Relaxed structures from a DFT study of the aqueous equilibrium [CrO2Cl(OH)] ⇌ [CrO3Cl]⁻ + H⁺

They can include metastable forms and fragments. Learned potentials proposed many of the starting structures.

A dissolved species (1 Cl, 1 Cr, 1 H and 3 O atoms, singlet), relaxed in B3LYP-D4 in a continuum of water:
6
pbc="F F F"
Cr -0.167 -0.083 0.34
Cl -1.43 1.658 0.319
O 1.039 0.209 1.281
O 0.35 -0.439 -1.266
O -0.998 -1.288 0.881
H 1.205 -0.057 -1.555

A dissolved species (1 Cl, 1 Cr and 3 O atoms, charge -1, singlet), relaxed in B3LYP-D4 in a continuum of water:
5
pbc="F F F"
Cr 0.071 -0.129 -0.027
Cl -0.975 1.77 0.365
O -0.258 -0.565 -1.527
O 1.634 0.129 0.17
O -0.473 -1.205 1.019

A dissolved species with 12 outer waters (1 Cl, 1 Cr, 24 H and 15 O atoms, charge -1, singlet), relaxed in B3LYP-D4 in a continuum of water:
41
pbc="F F F"
Cr -0.344 -0.179 -2.279
Cl 0.298 0.739 -4.161
O 0.399 0.577 -1.079
O -1.919 -0.004 -2.158
O 0.06 -1.728 -2.316
O 0.185 4.028 3.164
H -0.533 3.431 2.824
H 0.797 3.445 3.639
O -1.188 -0.161 2.165
H -1.38 -0.575 3.019
H -1.801 -0.6 1.522
O -1.249 -3.414 -0.472
H -0.807 -2.991 -1.236
H -1.555 -4.278 -0.789
O -1.776 2.532 2.005
H -1.583 1.568 2.104
H -1.505 2.738 1.081
O 1.084 4.825 0.69
H 2.007 4.558 0.567
H 0.861 4.564 1.619
O 2.39 -4.822 -0.04
H 3.194 -5.059 0.445
H 1.836 -4.315 0.608
O 2.149 -0.966 0.591
H 1.529 -0.34 0.169
H 2.505 -1.476 -0.174
O 0.758 -3.217 1.486
H 0.002 -3.295 0.865
H 1.189 -2.365 1.239
O -2.855 -1.299 0.31
H -2.753 -0.728 -0.473
H -2.379 -2.122 0.054
O 2.763 -2.558 -1.627
H 1.872 -2.364 -1.975
H 2.665 -3.413 -1.146
O -0.711 3.123 -0.517
H -0.014 3.73 -0.167
H -0.261 2.267 -0.665
O -1.564 3.662 -3.097
H -1.11 2.983 -3.62
H -1.256 3.499 -2.174

A dissolved species with 12 outer waters (1 Cl, 1 Cr, 24 H and 15 O atoms, charge -1, singlet), relaxed in B3LYP-D4 in a continuum of water:
41
pbc="F F F"
Cr -0.167 -2.298 1.478
Cl -1.816 -1.086 2.242
O 0.154 -1.795 -0.01
O 1.086 -2.084 2.442
O -0.633 -3.823 1.484
O -2.045 2.994 2.46
H -2.79 2.665 1.912
H -1.249 2.678 1.976
O -3.991 1.98 0.652
H -4.395 1.164 0.983
H -3.278 1.681 0.035
O 3.382 1.062 -0.33
H 3.034 0.848 0.563
H 2.846 0.499 -0.934
O 0.068 1.967 0.955
H 0.613 2.529 0.355
H 0.727 1.41 1.427
O -2.034 -1.361 -1.729
H -2.817 -1.803 -1.365
H -1.288 -1.706 -1.198
O 2.134 0.516 2.138
H 1.874 -0.413 2.307
H 2.488 0.847 2.977
O 0.287 -5.374 3.709
H -0.049 -4.869 2.942
H -0.119 -6.249 3.617
O -1.836 1.276 -0.917
H -1.924 0.319 -1.138
H -1.158 1.342 -0.201
O 0.135 1.836 -2.731
H -0.684 1.705 -2.19
H -0.16 1.976 -3.643
O 1.725 3.251 -0.893
H 2.412 2.566 -0.717
H 1.219 2.886 -1.65
O 1.627 -0.374 -1.967
H 1.072 0.378 -2.284
H 1.094 -0.818 -1.277
O 1.816 -2.239 -4.004
H 1.731 -1.57 -3.284
H 0.906 -2.514 -4.19
